Relaxed structures from a DFT study of these cases:
- methoxo(methyl)bis(methylcyclopentadienyl)hafnium adsorbed on a full inhibitor layer of acetylacetone (enol) (bound by Hacac → C5H7O2* + ½ H2; 2.7 per nm²) on bare Cu(111)
- the reaction [C5H7O2]* + Hf(MeCp)2Me(OMe) → Me* + [C5H7O2]Hf(MeCp)2(OMe)* (Hf(MeCp)2Me(OMe) = methoxo(methyl)bis(methylcyclopentadienyl)hafnium) at a full inhibitor layer of acetylacetone (enol) (bound by Hacac → C5H7O2* + ½ H2; 2.7 per nm²) on bare Cu(111)
- methoxo(methyl)bis(methylcyclopentadienyl)hafnium adsorbed on a full inhibitor layer of acetylacetone (enol) (bound by Hacac → C5H7O2* + ½ H2; 2.7 per nm²), less one molecule per cell, on bare Cu(111)
- the reaction Hf(MeCp)2Me(OMe) → Hf(MeCp)2(OMe)* + Me* (Hf(MeCp)2Me(OMe) = methoxo(methyl)bis(methylcyclopentadienyl)hafnium) at a full inhibitor layer of acetylacetone (enol) (bound by Hacac → C5H7O2* + ½ H2; 2.7 per nm²), less one molecule per cell, on bare Cu(111)

They can include metastable forms and reference structures, such as a clean host or a free molecule. Learned potentials proposed many of the starting structures, and made any amorphous part.

A slab (C29Cu108H41HfO7), relaxed in r2SCAN+rVV10 with the first 54 atoms held:
186
Lattice="13.0813 0 0 -6.5407 11.3288 0 0 0 27.5" pbc="T T F"
Cu 2.907 0 6
Cu 7.267 0 6
Cu 11.628 0 6
Cu 0.727 1.259 6
Cu 5.087 1.259 6
Cu 9.448 1.259 6
Cu -1.454 2.518 6
Cu 2.907 2.518 6
Cu 7.267 2.518 6
Cu 0.727 3.776 6
Cu 5.087 3.776 6
Cu 9.448 3.776 6
Cu -1.454 5.035 6
Cu 2.907 5.035 6
Cu 7.267 5.035 6
Cu -3.634 6.294 6
Cu 0.727 6.294 6
Cu 5.087 6.294 6
Cu -1.454 7.553 6
Cu 2.907 7.553 6
Cu 7.267 7.553 6
Cu -3.634 8.811 6
Cu 0.727 8.811 6
Cu 5.087 8.811 6
Cu -5.814 10.07 6
Cu -1.453 10.07 6
Cu 2.907 10.07 6
Cu 1.454 0 8.055
Cu 5.814 0 8.055
Cu 10.174 0 8.055
Cu -0.727 1.259 8.055
Cu 3.634 1.259 8.055
Cu 7.994 1.259 8.055
Cu 1.454 2.518 8.055
Cu 5.814 2.518 8.055
Cu 10.174 2.518 8.055
Cu -0.727 3.776 8.055
Cu 3.634 3.776 8.055
Cu 7.994 3.776 8.055
Cu -2.907 5.035 8.055
Cu 1.454 5.035 8.055
Cu 5.814 5.035 8.055
Cu -0.727 6.294 8.055
Cu 3.634 6.294 8.055
Cu 7.994 6.294 8.055
Cu -2.907 7.553 8.055
Cu 1.454 7.553 8.055
Cu 5.814 7.553 8.055
Cu -5.087 8.811 8.055
Cu -0.727 8.811 8.055
Cu 3.634 8.811 8.055
Cu -2.907 10.07 8.055
Cu 1.454 10.07 8.055
Cu 5.814 10.07 8.055
Cu 8.722 0.002 10.11
Cu 2.174 1.253 10.066
Cu 6.536 1.252 10.099
Cu 10.892 1.259 10.124
Cu -0.022 2.513 10.131
Cu 4.35 2.5 10.072
Cu 8.715 2.509 10.142
Cu 2.151 3.76 10.115
Cu 6.534 3.758 10.091
Cu 10.888 3.756 10.137
Cu 0.001 5.011 10.123
Cu 4.357 5.024 10.073
Cu 8.71 5.015 10.105
Cu -2.192 6.275 10.077
Cu 2.183 6.282 10.093
Cu 6.549 6.293 10.124
Cu 0.01 7.536 10.08
Cu 4.354 7.544 10.079
Cu -2.205 8.808 10.126
Cu 2.171 8.8 10.088
Cu 6.538 8.786 10.101
Cu -4.365 10.039 10.105
Cu -0.031 10.046 10.115
Cu 4.35 10.056 10.075
Cu -2.184 11.3 10.099
Cu 6.529 11.32 10.063
Cu 8.715 7.542 10.15
Cu -1.407 7.528 12.045
Cu 2.873 0.015 12.082
Cu 0.739 1.2 12.085
Cu 5.043 1.238 12.111
Cu 7.172 2.415 12.15
Cu 2.903 2.486 12.122
Cu 5.02 3.754 12.09
Cu 2.909 5.015 12.112
Cu -1.408 5.057 12.112
Cu 7.191 5.053 12.112
Cu -3.623 6.288 12.115
Cu 0.761 6.287 12.139
Cu 5.054 6.278 12.117
Cu 2.924 7.534 12.12
Cu 0.745 8.797 12.128
Cu 5.062 8.789 12.121
Cu 2.909 10.028 12.115
Cu 7.236 10.075 12.088
Cu 0.711 11.286 12.121
Cu 5.102 11.255 12.09
Cu 9.418 1.168 12.195
Cu -1.428 2.475 12.191
Cu 0.77 3.751 12.233
Cu 9.454 3.77 12.154
Cu 7.21 7.544 12.23
Cu -3.635 8.808 12.209
Cu -1.445 10.074 12.225
O 7.804 3.655 13.62
O 10.023 5.221 13.841
O 10.386 2.013 13.855
O -0.244 3.336 14.019
O 8.33 8.09 13.957
O -2.349 9.464 14.007
H 3.352 4.823 14.594
H 4.232 0.794 14.766
H -0.618 7.958 14.765
H 2.016 2.253 14.859
C 7.711 3.791 14.9
H 0.553 5.529 14.927
C 0.433 7.76 14.919
H 5.978 9.028 14.899
H 3.276 10.952 14.916
C 10.772 1.495 14.965
C -0.064 2.574 15.026
C 1.057 6.486 14.97
C 1.447 8.745 15.043
C -5.013 8.795 14.992
H 1.293 9.813 15.01
C -2.895 10.104 14.972
H 5.641 3.407 15.119
C 9.678 5.287 15.068
H 4.48 6.015 15.236
C 2.446 6.675 15.177
C 2.679 8.075 15.214
H 6.658 1.996 15.282
H 3.646 8.536 15.345
C 3.474 5.606 15.353
C 6.587 3.055 15.55
H -2.602 7.183 15.525
C -4.136 9.755 15.522
H -1.089 11.099 15.507
C -2.161 11.305 15.488
C 9.837 0.499 15.577
H 8.823 0.91 15.583
C 12.011 1.747 15.556
C 1.304 2.561 15.637
C 8.587 4.592 15.62
C 6.713 8.607 15.6
H 6.493 7.54 15.682
H 1.587 3.571 15.944
H -1.537 5.835 15.925
C -2.576 6.173 15.945
H 3.404 5.13 16.336
H -4.478 10.32 16.379
H 4.035 0.301 16.47
H 12.246 1.194 16.457
H 1.381 1.885 16.487
H 10.128 0.19 16.581
H 6.568 3.171 16.632
H 6.603 9.091 16.569
H 8.417 4.69 16.684
H -1.518 8.964 16.905
H -2.932 6.197 16.974
H 0.571 10.642 17.241
Hf 1.274 7.558 17.267
H -0.325 4.162 17.526
H 4.048 7.096 17.627
C -0.774 8.916 17.685
O 0.993 5.718 17.806
H 3.779 8.806 17.946
C 0.321 9.797 17.864
C 3.36 7.805 18.099
C 0.234 4.674 18.321
C -0.733 7.964 18.729
H 0.883 3.936 18.805
H -1.426 7.145 18.862
C 1.031 9.374 19.011
H -0.493 5.027 19.066
H 3.377 7.609 19.176
H 1.927 9.826 19.406
C 0.384 8.237 19.553
H 0.841 6.404 20.585
C 0.803 7.479 20.77
H 1.792 7.794 21.103
H 0.104 7.649 21.593

A slab (C29Cu108H41HfO7), relaxed in r2SCAN+rVV10 with the first 54 atoms held:
186
Lattice="13.0813 0 0 -6.5407 11.3288 0 0 0 27.5" pbc="T T F"
Cu 2.907 0 6
Cu 7.267 0 6
Cu 11.628 0 6
Cu 0.727 1.259 6
Cu 5.087 1.259 6
Cu 9.448 1.259 6
Cu -1.454 2.518 6
Cu 2.907 2.518 6
Cu 7.267 2.518 6
Cu 0.727 3.776 6
Cu 5.087 3.776 6
Cu 9.448 3.776 6
Cu -1.454 5.035 6
Cu 2.907 5.035 6
Cu 7.267 5.035 6
Cu -3.634 6.294 6
Cu 0.727 6.294 6
Cu 5.087 6.294 6
Cu -1.454 7.553 6
Cu 2.907 7.553 6
Cu 7.267 7.553 6
Cu -3.634 8.811 6
Cu 0.727 8.811 6
Cu 5.087 8.811 6
Cu -5.814 10.07 6
Cu -1.453 10.07 6
Cu 2.907 10.07 6
Cu 1.454 0 8.055
Cu 5.814 0 8.055
Cu 10.174 0 8.055
Cu -0.727 1.259 8.055
Cu 3.634 1.259 8.055
Cu 7.994 1.259 8.055
Cu 1.454 2.518 8.055
Cu 5.814 2.518 8.055
Cu 10.174 2.518 8.055
Cu -0.727 3.776 8.055
Cu 3.634 3.776 8.055
Cu 7.994 3.776 8.055
Cu -2.907 5.035 8.055
Cu 1.454 5.035 8.055
Cu 5.814 5.035 8.055
Cu -0.727 6.294 8.055
Cu 3.634 6.294 8.055
Cu 7.994 6.294 8.055
Cu -2.907 7.553 8.055
Cu 1.454 7.553 8.055
Cu 5.814 7.553 8.055
Cu -5.087 8.811 8.055
Cu -0.727 8.811 8.055
Cu 3.634 8.811 8.055
Cu -2.907 10.07 8.055
Cu 1.454 10.07 8.055
Cu 5.814 10.07 8.055
Cu 8.724 0.003 10.108
Cu 2.175 1.254 10.063
Cu 6.539 1.252 10.098
Cu 10.894 1.26 10.122
Cu -0.023 2.514 10.13
Cu 4.351 2.501 10.07
Cu 8.718 2.509 10.144
Cu 2.151 3.76 10.112
Cu 6.536 3.756 10.089
Cu 10.889 3.758 10.142
Cu -0.002 5.012 10.126
Cu 4.359 5.024 10.069
Cu 8.712 5.015 10.098
Cu -2.19 6.275 10.073
Cu 2.184 6.282 10.086
Cu 6.551 6.294 10.12
Cu 0.011 7.538 10.074
Cu 4.357 7.543 10.075
Cu 8.716 7.546 10.145
Cu -2.204 8.81 10.123
Cu 2.173 8.801 10.082
Cu 6.539 8.787 10.098
Cu -4.363 10.041 10.103
Cu -0.028 10.048 10.112
Cu 4.351 10.056 10.072
Cu -2.182 11.301 10.096
Cu 6.531 11.321 10.06
Cu -1.405 7.531 12.04
Cu 2.878 0.015 12.079
Cu 0.743 1.201 12.083
Cu 5.048 1.238 12.11
Cu 2.906 2.488 12.118
Cu 5.025 3.754 12.089
Cu 2.913 5.017 12.106
Cu -1.408 5.062 12.124
Cu 7.194 5.05 12.103
Cu -3.626 6.291 12.097
Cu 0.765 6.291 12.129
Cu 5.057 6.278 12.114
Cu 2.928 7.534 12.111
Cu 0.749 8.795 12.121
Cu 5.065 8.789 12.117
Cu 2.911 10.026 12.112
Cu 7.241 10.075 12.085
Cu 0.717 11.286 12.121
Cu 5.106 11.254 12.084
Cu 9.427 1.169 12.196
Cu 7.177 2.417 12.151
Cu -1.426 2.477 12.195
Cu 0.772 3.754 12.229
Cu 9.446 3.77 12.152
Cu 7.213 7.542 12.227
Cu -3.631 8.809 12.212
Cu -1.438 10.076 12.22
O 7.828 3.636 13.633
O 10.075 5.171 13.802
O 10.431 1.982 13.865
O -0.214 3.346 14.02
O 8.324 8.069 13.959
O -2.358 9.448 13.996
H 3.363 4.803 14.641
H 4.248 0.77 14.787
H -0.555 7.981 14.76
H 2.083 2.397 14.878
C 7.757 3.787 14.91
H 0.607 5.544 14.904
C 0.492 7.776 14.926
H 5.971 9.038 14.886
H 3.327 10.924 14.887
C 10.84 1.459 14.963
C -0.017 2.587 15.027
C 9.74 5.27 15.033
C 1.112 6.5 14.972
C -5.023 8.783 14.987
C -2.898 10.084 14.97
C 1.507 8.755 15.081
H 1.357 9.823 15.055
H 5.688 3.435 15.175
H 4.526 5.998 15.212
C 2.498 6.68 15.2
H 6.685 2.009 15.327
C 2.734 8.08 15.26
C 3.52 5.604 15.373
H -2.523 7.169 15.421
H 3.699 8.537 15.417
C 12.08 1.729 15.548
C -4.141 9.739 15.517
H -1.081 11.053 15.509
C -2.151 11.271 15.497
C 9.928 0.445 15.579
C 6.637 3.071 15.587
C 8.652 4.592 15.607
C 6.699 8.607 15.588
H 8.92 0.862 15.654
C 1.342 2.624 15.656
H 6.47 7.542 15.667
H -1.469 5.827 15.874
C -2.506 6.175 15.879
H 1.557 3.634 16.017
H 12.33 1.177 16.445
H 3.478 5.156 16.371
H -4.483 10.308 16.371
H 4.051 0.256 16.484
H 1.445 1.916 16.478
H 10.266 0.098 16.555
H 6.594 9.089 16.56
H 6.643 3.197 16.669
H 8.495 4.712 16.671
H -2.865 6.24 16.905
H -1.524 8.896 16.935
Hf 1.292 7.539 17.286
H 0.541 10.608 17.252
H -0.324 4.127 17.63
H 4.065 7.068 17.683
C -0.773 8.861 17.71
O 1.007 5.688 17.792
C 0.308 9.762 17.88
H 3.79 8.773 18.017
C 3.368 7.771 18.149
C 0.283 4.656 18.376
H 0.964 3.927 18.833
C -0.713 7.917 18.761
H -1.392 7.088 18.902
C 1.031 9.356 19.024
H -0.394 5.024 19.16
H 3.367 7.563 19.225
H 1.922 9.825 19.412
C 0.405 8.211 19.577
H 0.824 6.395 20.654
C 0.839 7.476 20.802
H 1.852 7.759 21.088
H 0.181 7.703 21.646

A slab (C15Cu108H21O6), relaxed in r2SCAN+rVV10 with the first 54 atoms held:
150
Lattice="13.0813 0 0 -6.5407 11.3288 0 0 0 25" pbc="T T F"
Cu 2.907 0 6
Cu 7.267 0 6
Cu 11.628 0 6
Cu 0.727 1.259 6
Cu 5.087 1.259 6
Cu 9.448 1.259 6
Cu -1.454 2.518 6
Cu 2.907 2.518 6
Cu 7.267 2.518 6
Cu 0.727 3.776 6
Cu 5.087 3.776 6
Cu 9.448 3.776 6
Cu -1.454 5.035 6
Cu 2.907 5.035 6
Cu 7.267 5.035 6
Cu -3.634 6.294 6
Cu 0.727 6.294 6
Cu 5.087 6.294 6
Cu -1.454 7.553 6
Cu 2.907 7.553 6
Cu 7.267 7.553 6
Cu -3.634 8.811 6
Cu 0.727 8.811 6
Cu 5.087 8.811 6
Cu -5.814 10.07 6
Cu -1.453 10.07 6
Cu 2.907 10.07 6
Cu 1.454 0 8.056
Cu 5.814 0 8.056
Cu 10.174 0 8.056
Cu -0.727 1.259 8.056
Cu 3.634 1.259 8.056
Cu 7.994 1.259 8.056
Cu 1.454 2.518 8.056
Cu 5.814 2.518 8.056
Cu 10.174 2.518 8.056
Cu -0.727 3.776 8.056
Cu 3.634 3.776 8.056
Cu 7.994 3.776 8.056
Cu -2.907 5.035 8.056
Cu 1.454 5.035 8.056
Cu 5.814 5.035 8.056
Cu -0.727 6.294 8.056
Cu 3.634 6.294 8.056
Cu 7.994 6.294 8.056
Cu -2.907 7.553 8.056
Cu 1.454 7.553 8.056
Cu 5.814 7.553 8.056
Cu -5.087 8.811 8.056
Cu -0.727 8.811 8.056
Cu 3.634 8.811 8.056
Cu -2.907 10.07 8.056
Cu 1.454 10.07 8.056
Cu 5.814 10.07 8.056
Cu 2.179 1.235 10.13
Cu 10.891 1.239 10.111
Cu -0.004 2.51 10.075
Cu 4.369 2.486 10.105
Cu 2.181 3.77 10.068
Cu 6.543 3.751 10.097
Cu 10.882 3.765 10.14
Cu -0.031 5.03 10.107
Cu 4.353 5.02 10.083
Cu 8.719 5.001 10.103
Cu -2.187 6.272 10.103
Cu 2.171 6.279 10.088
Cu 6.521 6.282 10.073
Cu -0.006 7.538 10.087
Cu 4.349 7.536 10.082
Cu 8.7 7.54 10.069
Cu -2.188 8.797 10.069
Cu 2.171 8.792 10.084
Cu 6.54 8.817 10.111
Cu -4.367 10.074 10.129
Cu 0 10.057 10.074
Cu 4.359 10.065 10.11
Cu -2.195 11.318 10.13
Cu 2.182 11.323 10.105
Cu 6.537 11.319 10.134
Cu 6.529 1.257 10.156
Cu 8.723 2.497 10.175
Cu 0.782 1.314 12.118
Cu -1.447 2.52 12.076
Cu 2.91 2.57 12.092
Cu 0.763 3.822 12.083
Cu 5.06 3.783 12.109
Cu 2.908 5.042 12.138
Cu 7.222 5.061 12.076
Cu 0.735 6.299 12.137
Cu 5.065 6.275 12.133
Cu 9.415 6.312 12.085
Cu -1.446 7.539 12.129
Cu 2.897 7.517 12.14
Cu 7.247 7.507 12.117
Cu -3.606 8.742 12.077
Cu 5.063 8.743 12.13
Cu 0.727 8.775 12.136
Cu -1.43 9.993 12.081
Cu 2.884 9.98 12.117
Cu 0.708 11.267 12.108
Cu 5.089 1.236 12.233
Cu 9.443 1.189 12.18
Cu 7.208 2.496 12.215
Cu 9.444 3.779 12.214
Cu -1.42 5.062 12.208
Cu 7.243 9.975 12.19
Cu 5.058 11.214 12.16
Cu -3.639 11.295 12.217
O -0.654 1.291 13.59
O 8.112 3.32 13.894
O -2.405 4.37 13.913
O -4.955 10.56 13.927
O 4.026 0.547 13.952
O 9.7 0.768 14.111
H 0.878 3.088 14.803
H 7.774 7.986 14.8
H -0.186 10.935 14.832
C -0.639 1.619 14.852
C 7.945 4.055 14.927
H 5.99 4.856 14.914
H -1.769 6.812 14.931
C -4.48 9.929 14.934
C -2.82 4.978 14.962
C -2.289 11.12 14.962
H 1.465 1.468 15.131
C 10.044 1.073 15.282
C 0.653 2.166 15.357
H 6.055 3.166 15.376
C 6.564 4.123 15.5
C 8.973 4.827 15.489
C 7.76 8.83 15.505
C -3.218 10.204 15.478
C -1.863 5.94 15.595
H 6.722 9.16 15.577
C -0.932 11.231 15.582
C 11.337 1.497 15.673
H -0.871 5.489 15.658
H 5.811 0.946 15.828
H 8.116 1.535 16.039
C 8.983 0.946 16.342
H -2.912 9.623 16.337
H 0.627 2.383 16.423
H 8.731 5.401 16.373
H 2.119 11.231 16.387
H 6.556 4.434 16.544
H 8.12 8.486 16.473
H -0.816 10.612 16.47
H -2.192 6.275 16.578
H 11.472 1.767 16.711
H 9.321 1.265 17.325

A slab (C29Cu108H41HfO7), relaxed in r2SCAN+rVV10 with the first 54 atoms held:
186
Lattice="13.0813 0 0 -6.5407 11.3288 0 0 0 27.5" pbc="T T F"
Cu 2.907 0 6
Cu 7.267 0 6
Cu 11.628 0 6
Cu 0.727 1.259 6
Cu 5.087 1.259 6
Cu 9.448 1.259 6
Cu -1.454 2.518 6
Cu 2.907 2.518 6
Cu 7.267 2.518 6
Cu 0.727 3.776 6
Cu 5.087 3.776 6
Cu 9.448 3.776 6
Cu -1.454 5.035 6
Cu 2.907 5.035 6
Cu 7.267 5.035 6
Cu -3.634 6.294 6
Cu 0.727 6.294 6
Cu 5.087 6.294 6
Cu -1.454 7.553 6
Cu 2.907 7.553 6
Cu 7.267 7.553 6
Cu -3.634 8.811 6
Cu 0.727 8.811 6
Cu 5.087 8.811 6
Cu -5.814 10.07 6
Cu -1.453 10.07 6
Cu 2.907 10.07 6
Cu 1.454 0 8.055
Cu 5.814 0 8.055
Cu 10.174 0 8.055
Cu -0.727 1.259 8.055
Cu 3.634 1.259 8.055
Cu 7.994 1.259 8.055
Cu 1.454 2.518 8.055
Cu 5.814 2.518 8.055
Cu 10.174 2.518 8.055
Cu -0.727 3.776 8.055
Cu 3.634 3.776 8.055
Cu 7.994 3.776 8.055
Cu -2.907 5.035 8.055
Cu 1.454 5.035 8.055
Cu 5.814 5.035 8.055
Cu -0.727 6.294 8.055
Cu 3.634 6.294 8.055
Cu 7.994 6.294 8.055
Cu -2.907 7.553 8.055
Cu 1.454 7.553 8.055
Cu 5.814 7.553 8.055
Cu -5.087 8.811 8.055
Cu -0.727 8.811 8.055
Cu 3.634 8.811 8.055
Cu -2.907 10.07 8.055
Cu 1.454 10.07 8.055
Cu 5.814 10.07 8.055
Cu 8.734 0.007 10.113
Cu 2.173 1.252 10.139
Cu 6.54 1.253 10.092
Cu 10.89 1.251 10.143
Cu 0.003 2.506 10.105
Cu 4.332 2.494 10.071
Cu 8.73 2.496 10.133
Cu 2.194 3.765 10.121
Cu 6.54 3.763 10.075
Cu 10.895 3.753 10.109
Cu 0.011 5.033 10.08
Cu 4.324 5.027 10.083
Cu 8.718 5.025 10.12
Cu -2.211 6.282 10.107
Cu 2.176 6.275 10.107
Cu 6.528 6.285 10.091
Cu 0.005 7.519 10.089
Cu 4.329 7.55 10.074
Cu -2.199 8.806 10.117
Cu 2.174 8.788 10.089
Cu 6.537 8.8 10.082
Cu -0.016 10.049 10.092
Cu -4.367 10.054 10.108
Cu 4.362 10.073 10.09
Cu -2.195 11.305 10.092
Cu 6.537 11.327 10.114
Cu 8.718 7.526 10.15
Cu 5.025 3.778 12.032
Cu 5.095 1.258 12.065
Cu 7.214 2.459 12.108
Cu -1.451 2.561 12.149
Cu 0.739 3.806 12.102
Cu 9.519 3.764 12.13
Cu -1.418 5.034 12.081
Cu 7.184 5.085 12.094
Cu 5.035 6.297 12.078
Cu -1.415 7.528 12.089
Cu 7.198 7.529 12.129
Cu -3.595 8.76 12.15
Cu 0.728 8.784 12.111
Cu 5.044 8.779 12.103
Cu 2.898 10.016 12.094
Cu 7.236 10.039 12.111
Cu 5.059 11.24 12.15
Cu -3.658 11.323 12.13
Cu 0.729 11.294 12.09
Cu 0.738 1.245 12.158
Cu 2.906 2.522 12.23
Cu 0.749 6.288 12.205
Cu 2.879 7.52 12.189
Cu -1.396 10.038 12.167
Cu 9.452 1.198 12.279
Cu 2.866 5.083 12.281
Cu 9.459 6.26 12.26
O 7.941 3.787 13.529
O 12.313 1.267 13.715
O -2.499 10.683 13.81
O -4.737 8.962 13.854
C 3.028 2.461 14.196
H 4.919 5.058 14.24
O 9.363 1.308 14.347
O -3.507 6.079 14.314
H 3.915 2.986 14.536
H 0.081 3.953 14.535
H -0.915 6.442 14.489
H 1.468 10.108 14.487
H 3.057 1.44 14.568
H 2.157 2.975 14.602
H 5.715 2.999 14.614
H 4.97 7.687 14.643
H 3.187 9.778 14.74
H 1.187 0.114 14.803
C 7.64 3.816 14.795
H 6.971 1.831 14.909
C 12.328 0.943 14.968
C 4.582 5.555 15.139
O 1.899 8.196 15.067
C -4.56 9.059 15.112
C 2.177 9.553 15.118
C -2.504 10.462 15.071
C 6.619 2.821 15.203
C 0.218 4.698 15.308
C -0.317 6.015 15.284
Hf 2.208 6.318 15.262
C 9.187 5.679 15.436
C 4.638 6.952 15.364
H -0.457 10.945 15.363
C 0.589 0.647 15.545
C 9.861 1.119 15.484
H 1.115 1.582 15.749
C 8.209 4.682 15.696
H 7.239 7.45 15.68
C -3.474 9.704 15.723
H 4.955 0.878 15.83
C 11.22 0.881 15.793
H 6.521 9.045 15.764
C -1.415 11.129 15.857
C 7.438 8.485 15.968
H -0.676 8.608 16.019
H 2.09 9.92 16.145
H 6.381 2.854 16.266
C 4.041 4.947 16.293
H 7.962 0.744 16.446
H 3.866 3.893 16.438
H -2.849 7.265 16.413
H 0.531 0.073 16.468
C 0.908 4.534 16.524
C 0.019 6.658 16.491
C 8.936 1.166 16.684
H 7.902 4.57 16.729
C -3.263 6.292 16.66
C 4.164 7.214 16.669
H 4.319 9.36 16.718
H 11.434 0.66 16.831
H 1.43 3.647 16.848
H -3.417 9.656 16.803
C -0.348 8.044 16.89
H -1.372 10.796 16.894
H 8.787 2.213 16.963
H -2.447 5.644 16.995
H 7.66 8.542 17.033
C 0.806 5.756 17.244
C 3.775 5.974 17.227
H 0.497 8.572 17.338
C 4.15 8.521 17.391
H 9.362 0.645 17.541
H 9.101 6.379 17.477
H -1.161 8.039 17.621
H 3.204 8.687 17.913
H 4.942 8.533 18.145
H 3.392 5.836 18.226
H 1.188 5.947 18.235

A slab (C29Cu108H41HfO7), relaxed in r2SCAN+rVV10 with the first 54 atoms held:
186
Lattice="13.0813 0 0 -6.5407 11.3288 0 0 0 27.5" pbc="T T F"
Cu 2.907 0 6
Cu 7.267 0 6
Cu 11.628 0 6
Cu 0.727 1.259 6
Cu 5.087 1.259 6
Cu 9.448 1.259 6
Cu -1.454 2.518 6
Cu 2.907 2.518 6
Cu 7.267 2.518 6
Cu 0.727 3.776 6
Cu 5.087 3.776 6
Cu 9.448 3.776 6
Cu -1.454 5.035 6
Cu 2.907 5.035 6
Cu 7.267 5.035 6
Cu -3.634 6.294 6
Cu 0.727 6.294 6
Cu 5.087 6.294 6
Cu -1.454 7.553 6
Cu 2.907 7.553 6
Cu 7.267 7.553 6
Cu -3.634 8.811 6
Cu 0.727 8.811 6
Cu 5.087 8.811 6
Cu -5.814 10.07 6
Cu -1.453 10.07 6
Cu 2.907 10.07 6
Cu 1.454 0 8.055
Cu 5.814 0 8.055
Cu 10.174 0 8.055
Cu -0.727 1.259 8.055
Cu 3.634 1.259 8.055
Cu 7.994 1.259 8.055
Cu 1.454 2.518 8.055
Cu 5.814 2.518 8.055
Cu 10.174 2.518 8.055
Cu -0.727 3.776 8.055
Cu 3.634 3.776 8.055
Cu 7.994 3.776 8.055
Cu -2.907 5.035 8.055
Cu 1.454 5.035 8.055
Cu 5.814 5.035 8.055
Cu -0.727 6.294 8.055
Cu 3.634 6.294 8.055
Cu 7.994 6.294 8.055
Cu -2.907 7.553 8.055
Cu 1.454 7.553 8.055
Cu 5.814 7.553 8.055
Cu -5.087 8.811 8.055
Cu -0.727 8.811 8.055
Cu 3.634 8.811 8.055
Cu -2.907 10.07 8.055
Cu 1.454 10.07 8.055
Cu 5.814 10.07 8.055
Cu 2.156 1.246 10.122
Cu 10.898 1.245 10.107
Cu 6.519 1.263 10.142
Cu 0.002 2.498 10.129
Cu 4.349 2.502 10.061
Cu 8.703 2.495 10.145
Cu 10.885 3.743 10.09
Cu 2.192 3.763 10.127
Cu 6.554 3.753 10.104
Cu 0.015 5.03 10.075
Cu 4.321 5.037 10.081
Cu 8.709 5.02 10.094
Cu -2.204 6.279 10.075
Cu 2.178 6.286 10.103
Cu 6.523 6.268 10.083
Cu 0.006 7.52 10.09
Cu 4.334 7.55 10.087
Cu 8.717 7.541 10.105
Cu -2.188 8.82 10.11
Cu 2.176 8.788 10.085
Cu 6.539 8.817 10.082
Cu -4.361 10.078 10.126
Cu -0.025 10.054 10.11
Cu 4.36 10.072 10.091
Cu -2.182 11.296 10.119
Cu 2.177 11.326 10.089
Cu -6.537 11.327 10.156
Cu 5.058 3.812 12.013
Cu -1.438 5.012 12.036
Cu 5.059 1.261 12.134
Cu 2.908 2.537 12.147
Cu -1.445 2.558 12.143
Cu 9.462 3.746 12.117
Cu 0.743 3.791 12.127
Cu 7.2 5.049 12.129
Cu -3.613 6.288 12.146
Cu 5.047 6.303 12.101
Cu -1.437 7.508 12.064
Cu 7.21 7.525 12.064
Cu -3.605 8.742 12.12
Cu 0.736 8.769 12.1
Cu 5.057 8.781 12.112
Cu 2.879 10.02 12.081
Cu 0.729 11.295 12.098
Cu 2.925 0.033 12.156
Cu 9.409 1.213 12.161
Cu 0.683 1.262 12.234
Cu 7.242 2.505 12.245
Cu 0.761 6.277 12.196
Cu 2.892 7.525 12.213
Cu -1.42 10.012 12.25
Cu 7.232 10.016 12.164
Cu 5.068 11.244 12.151
Cu 2.866 5.063 12.268
O 10.883 1.228 13.708
O 8.659 5.019 13.69
O -4.407 9.777 13.712
C 3.698 1.385 13.802
H -0.728 6.055 13.904
H 3.22 0.509 14.245
H 4.721 1.446 14.203
H 3.142 2.25 14.19
H 4.482 3.94 14.182
O 0.687 1.25 14.273
O 6.907 2.733 14.254
O -1.481 10.026 14.322
H 5.466 6.39 14.599
H 3.314 9.911 14.676
H 1.561 9.677 14.83
C -0.213 6.005 14.858
H -3.522 7.033 14.924
H 8.736 0.748 14.962
C 10.838 1.139 14.997
C 4.283 4.557 15.045
C 8.6 5.128 14.979
O 2.734 7.991 15.036
C -4.43 9.557 14.984
H 0.067 3.811 15.14
Hf 2.295 6.121 15.095
H 7.103 8.131 15.129
C 2.538 9.352 15.217
H 6.538 9.79 15.188
C 4.84 5.836 15.289
C 0.233 1.144 15.437
C 7.019 3.217 15.407
H -0.083 8.137 15.412
C 0.158 4.814 15.535
C 7.333 9.124 15.537
C -1.984 9.988 15.468
C 9.482 1.211 15.614
C 9.482 6.168 15.588
H 9.214 2.269 15.7
H -2.587 5.764 15.689
C 0.058 7.103 15.691
C 11.954 1.051 15.814
C 7.803 4.335 15.786
C -3.33 9.692 15.814
H 5.46 1.943 16.14
H 2.241 1.07 16.213
C 3.495 4.198 16.155
H 2.947 3.277 16.273
H 2.609 9.614 16.282
H -0.069 10.519 16.291
C 6.319 2.486 16.529
H 4.847 8.364 16.509
H 9.459 0.771 16.611
C 1.223 1.167 16.584
C 4.418 6.271 16.561
H 9.138 6.482 16.574
H 7.33 9.071 16.625
C -1.068 10.266 16.644
H 7.805 4.574 16.843
C 0.637 5.195 16.801
H 11.76 0.974 16.877
C 0.615 6.615 16.9
H -3.519 9.573 16.875
H 7.015 1.758 16.959
H 1.118 2.107 17.134
C 3.569 5.268 17.085
C 4.778 7.552 17.232
H -1.461 11.093 17.24
H 1.017 0.36 17.291
H 6.002 3.165 17.321
H -1.016 9.394 17.299
H 0.994 4.526 17.569
H 5.747 7.463 17.731
H 1.394 8.395 17.816
H 4.039 7.826 17.987
H 3.103 5.302 18.058
C 0.978 7.427 18.1
H 1.705 6.916 18.732
H 0.094 7.62 18.716
